Relaxed structures: P63mc CdS(10-10) on Fm-3m LiH(100)

3 cells of CdS(10-10) on 10 of LiH(100), with [1-210] along [001]; the film is strained by −1.6% and −3.8% in the plane and +3.3% along its normal. The learned potential PET-MAD placed the film on the substrate, for up to three pairs of terminations. DFT then relaxed up to 6 Å on each side of the interface, with the rest of the substrate held and the rest of the film rigid, and the same atoms of each slab alone.

The interface (36 Cd, 90 H, 90 Li and 36 S atoms), relaxed in r2SCAN+rVV10:
252
Lattice="2.822 2.822 0 -14.1102 14.1102 0 0 0 51.84" pbc="T T F"
H -1.411 1.412 6.725
H 1.411 1.412 6.725
H -4.233 4.234 6.725
H -1.411 4.234 6.725
H -7.055 7.056 6.725
H -4.233 7.056 6.725
H -9.877 9.878 6.725
H -7.055 9.878 6.725
H -12.699 12.7 6.725
H -9.877 12.7 6.725
Li -0.001 2.821 6.788
Li 2.821 2.821 6.788
Li -2.823 5.643 6.788
Li -0.001 5.643 6.788
Li -5.645 8.465 6.788
Li -2.823 8.465 6.788
Li -8.467 11.287 6.788
Li -5.645 11.287 6.788
Li -11.289 14.109 6.788
Li -8.467 14.109 6.788
H 0.001 0.001 8.712
Li 1.409 1.412 8.708
H -2.821 2.823 8.712
H 0.001 2.823 8.712
Li -1.413 4.234 8.708
Li 1.409 4.234 8.708
H -5.643 5.645 8.712
H -2.821 5.645 8.712
Li -4.235 7.056 8.708
Li -1.413 7.056 8.708
H -8.465 8.467 8.712
H -5.643 8.467 8.712
Li -7.057 9.878 8.708
Li -4.235 9.878 8.708
H -11.287 11.289 8.712
H -8.465 11.289 8.712
Li -9.879 12.7 8.708
Li -7.057 12.7 8.708
H -11.287 14.111 8.712
Li -9.879 15.522 8.708
Li 0 0 10.69
H -1.411 1.411 10.69
H 1.411 1.411 10.69
Li -2.822 2.822 10.69
Li 0 2.822 10.69
H -4.233 4.233 10.69
H -1.411 4.233 10.69
Li -5.644 5.644 10.69
Li -2.822 5.644 10.69
H -7.055 7.055 10.69
H -4.233 7.055 10.69
Li -8.466 8.466 10.69
Li -5.644 8.466 10.69
H -9.877 9.877 10.69
H -7.055 9.877 10.69
Li -11.288 11.288 10.69
Li -8.466 11.288 10.69
H -12.699 12.699 10.69
H -9.877 12.699 10.69
Li -11.288 14.11 10.69
H 0 0 12.685
Li -1.411 1.411 12.685
Li 1.411 1.411 12.685
H -2.822 2.822 12.685
H 0 2.822 12.685
Li -4.233 4.233 12.685
Li -1.411 4.233 12.685
H -5.644 5.644 12.685
H -2.822 5.644 12.685
Li -7.055 7.055 12.685
Li -4.233 7.055 12.685
H -8.466 8.466 12.685
H -5.644 8.466 12.685
Li -9.877 9.877 12.685
Li -7.055 9.877 12.685
H -11.288 11.288 12.685
H -8.466 11.288 12.685
Li -12.699 12.699 12.685
Li -9.877 12.699 12.685
H -11.288 14.11 12.685
Li 0 0 14.681
H -1.411 1.411 14.681
H 1.411 1.411 14.681
Li -2.822 2.822 14.681
Li 0 2.822 14.681
H -4.233 4.233 14.681
H -1.411 4.233 14.681
Li -5.644 5.644 14.681
Li -2.822 5.644 14.681
H -7.055 7.055 14.681
H -4.233 7.055 14.681
Li -8.466 8.466 14.681
Li -5.644 8.466 14.681
H -9.877 9.877 14.681
H -7.055 9.877 14.681
Li -11.288 11.288 14.681
Li -8.466 11.288 14.681
H -12.699 12.699 14.681
H -9.877 12.699 14.681
Li -11.288 14.11 14.681
H 0 0 16.677
Li -1.411 1.411 16.677
Li 1.411 1.411 16.677
H -2.822 2.822 16.677
H 0 2.822 16.677
Li -4.233 4.233 16.677
Li -1.411 4.233 16.677
H -5.644 5.644 16.677
H -2.822 5.644 16.677
Li -7.055 7.055 16.677
Li -4.233 7.055 16.677
H -8.466 8.466 16.677
H -5.644 8.466 16.677
Li -9.877 9.877 16.677
Li -7.055 9.877 16.677
H -11.288 11.288 16.677
H -8.466 11.288 16.677
Li -12.699 12.699 16.677
Li -9.877 12.699 16.677
H -11.288 14.11 16.677
H -7.044 7.063 18.645
Li -8.461 8.486 18.648
Li -5.636 8.478 18.642
H -9.872 9.887 18.615
H -7.032 9.879 18.634
Li -11.273 11.288 18.643
Li -8.457 11.293 18.649
H -12.696 12.707 18.64
H -9.88 12.718 18.639
Li -11.28 14.114 18.638
Li -0.012 0.011 18.676
Li 0.005 2.79 18.686
H -1.427 4.214 18.655
H 1.4 4.217 18.665
Li -5.633 5.638 18.686
Li -2.853 5.647 18.688
Li -0.014 5.62 18.651
H -1.422 7.038 18.67
H -4.235 7.062 18.668
H -12.693 15.515 18.662
Li -1.442 4.176 20.532
Li -7.043 7.092 20.524
H -8.461 11.299 20.536
Li -12.675 12.707 20.514
H -8.398 8.463 20.629
Li -9.866 9.889 20.577
H -11.321 11.355 20.639
H -0.058 2.803 20.671
Li 1.39 4.182 20.742
H -2.837 5.57 20.685
H -0.025 5.587 20.687
H -5.671 5.704 20.679
Li -1.454 7.023 20.715
Li -4.253 7.102 20.742
H -5.638 8.507 20.688
Li -7.046 9.929 20.669
Li -9.832 12.689 20.659
H -14.056 14.078 20.675
H -11.251 14.103 20.667
Li -12.68 15.513 20.714
H -7.112 12.714 22.332
H -1.464 6.867 22.544
H -12.527 15.47 22.548
H 1.28 4.155 22.641
Li -0.085 5.516 22.634
H -4.272 7.233 22.614
H -6.987 9.971 22.557
Li -11.144 11.193 22.641
H -9.827 12.719 22.616
Li -11.172 14.092 22.633
Li -5.647 8.604 22.708
Li -8.602 8.701 22.685
Li -0.012 0.034 22.828
Li -3.003 5.681 22.836
Li -8.473 11.28 22.753
Li -5.545 5.603 22.974
Li 0.077 2.57 23.055
H -12.46 12.648 23.258
H -1.633 4.003 23.403
H -7.076 7.38 23.422
S -9.006 9.994 25.041
S -4.287 5.453 25.126
S 0.31 0.868 25.154
Cd -2.265 3.958 25.25
Cd -7.351 8.085 25.221
Cd -12.29 12.962 25.21
Cd -8.145 11.957 26.355
S -10.115 13.65 26.36
Cd 1.28 2.732 26.533
S -0.271 4.745 26.515
Cd -3.384 7.362 26.468
S -5.37 8.945 26.515
S -2.895 6.769 28.85
S -7.625 11.5 28.79
Cd -10.47 14.346 28.802
S 1.844 2.031 28.857
Cd -1.119 5 28.888
Cd -5.839 9.722 28.883
Cd -0.167 1.216 30.13
Cd -4.871 5.919 30.13
Cd -9.574 10.623 30.13
S -1.954 3.014 30.169
S -6.657 7.718 30.169
S -11.36 12.421 30.169
S 0.398 0.659 32.527
S -4.306 5.363 32.527
S -9.009 10.066 32.527
Cd -2.516 3.57 32.567
Cd -7.22 8.273 32.567
Cd -11.923 12.977 32.567
Cd 1.244 2.627 33.843
Cd -3.46 7.33 33.843
Cd -8.163 12.034 33.843
S -0.543 4.425 33.883
S -5.246 9.129 33.883
S -9.949 13.832 33.883
S 1.809 2.07 36.241
S -2.895 6.774 36.241
S -7.598 11.477 36.241
Cd -1.105 4.981 36.281
Cd -5.809 9.684 36.281
Cd -10.512 14.388 36.281
Cd -0.167 1.216 37.557
S -1.954 3.014 37.596
Cd -4.871 5.919 37.557
S -6.657 7.718 37.596
Cd -9.574 10.623 37.557
S -11.36 12.421 37.596
S 0.398 0.659 39.954
Cd -2.516 3.57 39.994
S -4.306 5.363 39.954
Cd -7.22 8.273 39.994
S -9.009 10.066 39.954
Cd -11.923 12.977 39.994
Cd 1.194 2.683 41.19
Cd -3.509 7.387 41.19
Cd -8.212 12.09 41.19
S -0.585 4.463 41.355
S -5.289 9.166 41.355
S -9.992 13.87 41.355
S 1.775 2.116 43.596
S -2.928 6.819 43.596
S -7.632 11.523 43.596
Cd -1.125 5.015 43.831
Cd -5.828 9.718 43.831
Cd -10.531 14.421 43.831
Cd -0.513 1.581 44.362
Cd -5.216 6.285 44.362
Cd -9.919 10.988 44.362
S -2.097 3.164 45.203
S -6.8 7.867 45.203
S -11.503 12.57 45.203

The strained slab of P63mc CdS(10-10) alone (36 Cd and 36 S atoms), relaxed in r2SCAN+rVV10:
72
Lattice="2.822 2.822 0 -14.1102 14.1102 0 0 0 33.6" pbc="T T F"
S 0.257 0.806 6.662
S -4.446 5.51 6.66
S -9.149 10.213 6.662
Cd -2.861 3.929 7.499
Cd -7.564 8.632 7.5
Cd -12.268 13.335 7.5
Cd 1.23 2.657 8.028
Cd -3.473 7.36 8.028
Cd -8.177 12.064 8.029
S -0.572 4.462 8.268
S -5.275 9.165 8.269
S -9.979 13.869 8.269
S 1.768 2.101 10.504
S -2.934 6.804 10.504
S -7.638 11.508 10.504
Cd -1.153 5.029 10.67
Cd -5.856 9.733 10.671
Cd -10.56 14.436 10.671
Cd -0.163 1.207 11.867
S -1.949 3.005 11.906
Cd -4.866 5.91 11.867
S -6.652 7.709 11.906
Cd -9.569 10.614 11.867
S -11.356 12.412 11.906
S 0.402 0.65 14.264
Cd -2.512 3.561 14.304
S -4.301 5.354 14.264
Cd -7.215 8.264 14.304
S -9.004 10.057 14.264
Cd -11.918 12.968 14.304
Cd 1.248 2.618 15.58
S -0.538 4.416 15.62
Cd -3.455 7.322 15.58
S -5.241 9.12 15.62
Cd -8.158 12.025 15.58
S -9.945 13.823 15.62
S 1.814 2.062 17.978
Cd -1.101 4.972 18.017
S -2.89 6.765 17.978
Cd -5.804 9.675 18.017
S -7.593 11.468 17.978
Cd -10.507 14.379 18.017
Cd -0.163 1.207 19.294
S -1.949 3.005 19.333
Cd -4.866 5.91 19.294
S -6.652 7.709 19.333
Cd -9.569 10.614 19.294
S -11.356 12.412 19.333
S 0.402 0.65 21.691
Cd -2.512 3.561 21.731
S -4.301 5.354 21.691
Cd -7.215 8.264 21.731
S -9.004 10.057 21.691
Cd -11.918 12.968 21.731
Cd 1.199 2.675 22.927
Cd -3.504 7.378 22.927
Cd -8.208 12.081 22.927
S -0.581 4.454 23.092
S -5.284 9.158 23.092
S -9.987 13.861 23.092
S 1.78 2.107 25.333
S -2.924 6.81 25.333
S -7.627 11.514 25.333
Cd -1.12 5.006 25.569
Cd -5.823 9.709 25.569
Cd -10.527 14.413 25.569
Cd -0.508 1.573 26.099
Cd -5.212 6.276 26.099
Cd -9.915 10.979 26.099
S -2.092 3.155 26.939
S -6.795 7.858 26.939
S -11.499 12.561 26.939
